Relaxed structures from a DFT study of atomic N adsorbed on fluorinated monoclinic ZrO2(-111), with 18.0 F per nm²

They can include metastable forms and reference structures, such as a clean host or a free molecule. Learned potentials proposed many of the starting structures, and made any amorphous part.

A slab (F48NO48Zr36, net moment 1 μB), relaxed in r2SCAN+rVV10 with the first 48 atoms held:
133
Lattice="11.9703 0 0 -4.9808 11.1149 0 0 0 28" pbc="T T F"
F 9.416 1.998 5.005
F 3.769 5.708 5.004
F -1.879 9.416 5
F 6.556 1.361 5.582
F 0.907 5.067 5.582
F 7.224 8.771 5.582
F 2.499 2.95 5.812
F 8.819 6.657 5.812
F 3.168 10.36 5.813
F -0.054 2.424 5.918
F 6.268 6.127 5.92
F 0.618 9.832 5.919
F 1.662 0.015 6.116
F 7.983 3.722 6.116
F 2.332 7.427 6.116
F 10.669 0.321 6.457
F 5.018 4.027 6.457
F -0.633 7.733 6.457
Zr 9.733 2.516 6.792
Zr 4.082 6.221 6.792
Zr -1.568 9.925 6.79
O 4.276 0.652 6.855
O -1.375 4.358 6.854
O 4.945 8.062 6.856
Zr 6.382 0.217 7.083
Zr 0.731 3.923 7.081
Zr 7.05 7.628 7.082
Zr 3.832 2.529 7.253
Zr -1.818 6.235 7.253
Zr 4.502 9.94 7.253
F 8.421 0.907 7.529
F 2.77 4.612 7.528
F -2.88 8.319 7.529
Zr 0.495 0.382 7.725
Zr 6.815 4.087 7.724
Zr 1.165 7.793 7.724
F 1.828 2.098 7.913
F 8.149 5.802 7.914
F 2.499 9.507 7.915
O 5.924 2.207 7.965
O 0.273 5.912 7.965
O 6.593 9.617 7.966
O -0.662 2.122 8.224
O 5.658 5.827 8.225
O 0.008 9.533 8.225
O 8.57 3.279 8.473
O 2.92 6.984 8.473
O -2.73 10.69 8.473
O 3.841 2.969 9.186
O -1.8 6.676 9.196
O 4.522 10.387 9.206
O 6.636 0.183 9.467
O 1.009 3.941 9.497
O 7.321 7.665 9.522
O 0.233 0.289 9.838
O 6.527 4.011 9.829
O 0.895 7.706 9.839
Zr 5.567 2.016 10.109
Zr -0.1 5.712 10.116
Zr 6.23 9.447 10.153
O 4.258 0.454 10.329
Zr -0.294 2.354 10.326
O -1.383 4.145 10.304
Zr 6.038 6.073 10.329
O 4.918 7.902 10.323
Zr 0.401 9.764 10.341
O 9.73 1.724 10.534
Zr -2.674 10.949 10.544
Zr 8.588 3.524 10.555
O 4.064 5.458 10.559
Zr 2.949 7.269 10.553
O -1.557 9.146 10.593
Zr 8.412 0.191 10.707
Zr 2.775 3.9 10.719
Zr -2.888 7.576 10.754
O 8.082 5.612 11.021
O 1.76 1.923 11.052
O 2.428 9.32 11.11
O 7.33 1.933 11.167
O 1.656 5.659 11.358
O -3.949 9.382 11.358
O 4.463 2.95 11.658
O -1.203 6.591 11.666
O 5.164 10.422 11.735
O 6.063 6.324 12.392
O -0.352 2.441 12.452
O 0.475 10.153 12.47
O 9.083 3.882 12.628
O 3.348 7.437 12.648
O 2.727 0.137 12.711
O 2.412 3.715 12.899
O -3.275 7.375 12.902
F 0.792 7.508 12.884
F 0.304 0.046 13.017
O 3.149 11.045 12.958
Zr 1.541 1.85 13.147
F 6.458 3.845 13.062
Zr 7.824 5.461 13.155
F -0.105 4.903 13.345
Zr 2.13 9.113 13.299
F 6.344 8.699 13.388
F 5.565 1.493 13.46
Zr 4.488 3.416 13.587
Zr -1.199 7.01 13.599
Zr 5.306 10.859 13.693
Zr 1.913 5.697 13.785
O -1.546 8.946 13.765
Zr -3.583 9.355 13.812
Zr 4.954 7.109 14.035
Zr 10.445 3.26 14.054
O 4.013 5.3 14.064
Zr -0.63 10.812 14.068
N 2.437 11.107 14.095
F 4.142 9.259 14.346
O 9.545 1.452 14.408
F 3.321 1.911 14.482
F -2.411 5.598 14.482
F 0.38 2.12 14.769
F 6.699 5.982 14.766
F 0.678 9.313 14.841
F 2.525 7.414 14.85
F 8.191 3.574 15.005
F 0.168 6.588 15.019
F 6.652 10.363 15.114
F -2.534 10.711 15.124
Zr 7.226 1.822 15.236
F 1.798 4.567 15.303
F -3.682 8.236 15.343
F 5.629 3.15 15.376
F 5.449 0.578 15.667
F -1.187 3.838 15.827
F 5.068 7.48 15.894
F 7.785 1.359 16.946

A slab (F48NO48Zr36, net moment 1 μB), relaxed in r2SCAN+rVV10 with the first 48 atoms held:
133
Lattice="11.9703 0 0 -4.9808 11.1149 0 0 0 28" pbc="T T F"
F 9.416 1.998 5.005
F 3.769 5.708 5.004
F -1.879 9.416 5
F 6.556 1.361 5.582
F 0.907 5.067 5.582
F 7.224 8.771 5.582
F 2.499 2.95 5.812
F 8.819 6.657 5.812
F 3.168 10.36 5.813
F -0.054 2.424 5.918
F 6.268 6.127 5.92
F 0.618 9.832 5.919
F 1.662 0.015 6.116
F 7.983 3.722 6.116
F 2.332 7.427 6.116
F 10.669 0.321 6.457
F 5.018 4.027 6.457
F -0.633 7.733 6.457
Zr 9.733 2.516 6.792
Zr 4.082 6.221 6.792
Zr -1.568 9.925 6.79
O 4.276 0.652 6.855
O -1.375 4.358 6.854
O 4.945 8.062 6.856
Zr 6.382 0.217 7.083
Zr 0.731 3.923 7.081
Zr 7.05 7.628 7.082
Zr 3.832 2.529 7.253
Zr -1.818 6.235 7.253
Zr 4.502 9.94 7.253
F 8.421 0.907 7.529
F 2.77 4.612 7.528
F -2.88 8.319 7.529
Zr 0.495 0.382 7.725
Zr 6.815 4.087 7.724
Zr 1.165 7.793 7.724
F 1.828 2.098 7.913
F 8.149 5.802 7.914
F 2.499 9.507 7.915
O 5.924 2.207 7.965
O 0.273 5.912 7.965
O 6.593 9.617 7.966
O -0.662 2.122 8.224
O 5.658 5.827 8.225
O 0.008 9.533 8.225
O 8.57 3.279 8.473
O 2.92 6.984 8.473
O -2.73 10.69 8.473
O 3.852 2.965 9.196
O -1.801 6.665 9.206
O 4.524 10.374 9.196
O 6.647 0.237 9.508
O 1.003 3.955 9.511
O 7.335 7.655 9.528
O 0.223 0.279 9.844
O 6.54 3.993 9.836
O 0.895 7.702 9.841
Zr 5.556 2.019 10.123
Zr -0.095 5.733 10.137
Zr 6.227 9.425 10.121
O 4.245 0.462 10.319
Zr -0.286 2.368 10.327
O -1.402 4.167 10.317
Zr 6.041 6.067 10.334
O 4.923 7.87 10.311
Zr 0.378 9.772 10.345
Zr 8.604 3.535 10.543
Zr 2.957 7.241 10.545
Zr -2.691 10.952 10.549
O 9.722 1.732 10.559
O 4.073 5.441 10.556
O -1.589 9.151 10.56
Zr 8.415 0.184 10.738
Zr 2.771 3.89 10.738
Zr -2.859 7.569 10.777
O 1.773 1.918 11.008
O 8.1 5.596 11.031
O 2.457 9.32 11.02
O 7.315 1.956 11.35
O 1.67 5.673 11.374
O -3.982 9.356 11.4
O 4.475 2.921 11.682
O -1.147 6.655 11.699
O 5.131 10.332 11.677
O -0.268 2.621 12.396
O 6.058 6.312 12.402
O 0.428 10.04 12.41
O 2.613 0.098 12.671
O 8.973 3.759 12.674
O 3.324 7.483 12.67
O 8.059 0.006 12.9
F 0.142 0.122 12.932
O 2.404 3.693 12.875
O -3.267 7.35 12.91
F 6.493 3.784 12.968
Zr 1.506 1.837 13.111
Zr 7.813 5.509 13.141
F 0.852 7.511 13.082
Zr 2.182 9.242 13.114
F -0.121 4.953 13.317
F 6.202 8.673 13.32
F 5.562 1.274 13.387
Zr 4.492 3.34 13.629
O -1.584 8.959 13.596
Zr 5.147 10.759 13.613
Zr -1.12 6.921 13.711
Zr -3.772 9.408 13.704
Zr 7.604 1.977 13.818
Zr 1.976 5.643 13.831
O 9.715 1.514 14.031
O 4.085 5.223 13.99
Zr -1.413 3.342 14.109
Zr 4.906 7.075 14.11
Zr -0.71 10.827 14.207
F 3.272 1.859 14.426
F 3.966 9.275 14.422
F -2.381 5.515 14.476
F 0.345 2.124 14.745
F 6.663 5.875 14.764
F 1.202 9.823 14.771
N -1.052 8.735 14.898
F 8.427 3.425 15.009
F 2.837 7.086 15.031
F 6.575 10.312 15.01
F -2.786 10.709 14.991
F 5.845 2.955 15.071
F 0.341 6.397 15.091
F 8.245 8.239 15.212
F 7.488 0.877 15.345
F 1.907 4.382 15.262
F 4.634 0.38 15.933
F -1.019 3.899 15.871
F 5.322 7.676 15.853

A slab (F48O48Zr36), relaxed in r2SCAN+rVV10 with the first 48 atoms held:
132
Lattice="11.9703 0 0 -4.9808 11.1149 0 0 0 28" pbc="T T F"
F 9.416 1.998 5.005
F 3.769 5.708 5.004
F -1.879 9.416 5
F 6.556 1.361 5.582
F 0.907 5.067 5.582
F 7.224 8.771 5.582
F 2.499 2.95 5.812
F 8.819 6.657 5.812
F 3.168 10.36 5.813
F -0.054 2.424 5.918
F 6.268 6.127 5.92
F 0.618 9.832 5.919
F 1.662 0.015 6.116
F 7.983 3.722 6.116
F 2.332 7.427 6.116
F 10.669 0.321 6.457
F 5.018 4.027 6.457
F -0.633 7.733 6.457
Zr 9.733 2.516 6.792
Zr 4.082 6.221 6.792
Zr -1.568 9.925 6.79
O 4.276 0.652 6.855
O -1.375 4.358 6.854
O 4.945 8.062 6.856
Zr 6.382 0.217 7.083
Zr 0.731 3.923 7.081
Zr 7.05 7.628 7.082
Zr 3.832 2.529 7.253
Zr -1.818 6.235 7.253
Zr 4.502 9.94 7.253
F 8.421 0.907 7.529
F 2.77 4.612 7.528
F -2.88 8.319 7.529
Zr 0.495 0.382 7.725
Zr 6.815 4.087 7.724
Zr 1.165 7.793 7.724
F 1.828 2.098 7.913
F 8.149 5.802 7.914
F 2.499 9.507 7.915
O 5.924 2.207 7.965
O 0.273 5.912 7.965
O 6.593 9.617 7.966
O -0.662 2.122 8.224
O 5.658 5.827 8.225
O 0.008 9.533 8.225
O 8.57 3.279 8.473
O 2.92 6.984 8.473
O -2.73 10.69 8.473
O 3.848 2.966 9.184
O -1.794 6.682 9.196
O 4.512 10.396 9.22
O 6.646 0.188 9.494
O 1.02 3.94 9.5
O 7.315 7.67 9.512
O 0.224 0.286 9.841
O 6.535 4.012 9.827
O 0.908 7.708 9.843
Zr 5.579 2.01 10.101
Zr -0.096 5.713 10.121
Zr 6.215 9.442 10.145
O 4.258 0.453 10.327
Zr -0.278 2.355 10.328
O -1.38 4.152 10.268
Zr 6.041 6.072 10.33
O 4.913 7.889 10.312
Zr 0.393 9.766 10.327
Zr 2.958 7.243 10.543
Zr -2.687 10.942 10.534
O 9.752 1.725 10.591
Zr 8.604 3.534 10.55
O 4.069 5.449 10.558
O -1.569 9.144 10.576
Zr 2.776 3.884 10.728
Zr 8.411 0.198 10.786
Zr -2.887 7.585 10.752
O 1.793 1.898 11.039
O 8.086 5.63 11.008
O 2.444 9.329 11.11
O 7.351 1.951 11.184
O 1.668 5.646 11.361
O -3.975 9.376 11.36
O 4.484 2.948 11.636
O -1.182 6.615 11.675
O 5.098 10.355 11.757
O -0.246 2.568 12.415
O 6.072 6.339 12.401
O 0.422 10.054 12.438
O 9.13 3.944 12.603
O 3.364 7.447 12.648
O 2.697 0.062 12.683
O 2.445 3.679 12.908
F 6.534 3.828 12.947
O -3.244 7.404 12.91
F 0.844 7.477 12.933
F 0.227 0.074 13.01
Zr 1.548 1.828 13.145
Zr 7.846 5.493 13.136
F 5.666 1.381 13.221
Zr 2.212 9.128 13.206
O 2.965 11.073 13.177
F -0.09 4.949 13.361
F 6.294 8.684 13.408
Zr 4.58 3.371 13.559
Zr -1.164 7.007 13.623
Zr 5.204 10.755 13.703
Zr 1.949 5.646 13.806
Zr -3.627 9.375 13.83
Zr -1.469 3.313 14.028
O 4.068 5.226 14.045
O -1.53 8.921 13.961
Zr -0.651 10.764 13.997
O 9.655 1.48 14.121
Zr 4.949 7.056 14.092
F 3.433 1.827 14.397
F 4.042 9.199 14.436
F -2.403 5.598 14.496
Zr 7.419 1.544 14.568
F 0.405 2.146 14.758
F 6.693 5.874 14.763
F 0.954 9.372 14.776
F 8.29 3.344 14.93
F 2.702 7.198 14.93
F 0.201 6.608 15.054
F 6.608 10.355 15.108
F -2.646 10.783 15.073
F 5.847 2.94 15.151
F 1.794 4.508 15.309
F 8.201 8.239 15.339
F 5.57 0.511 15.402
F -1.163 3.832 15.825
F 5.224 7.521 15.907
F 8.04 0.554 16.039
